Relaxed crystal structures

Cu4MnTe4 (I-42m), relaxed in r2SCAN:
{"group": "I-42m", "cell": {"a": 5.928, "c": 11.981}, "sites": [["Mn", "2a", 0, 0, 0], ["Cu", "4c", 0, 0.5, 0], ["Cu", "4e", 0, 0, 0.2319], ["Te", "8i", 0.2642, 0.2642, 0.1272]]}
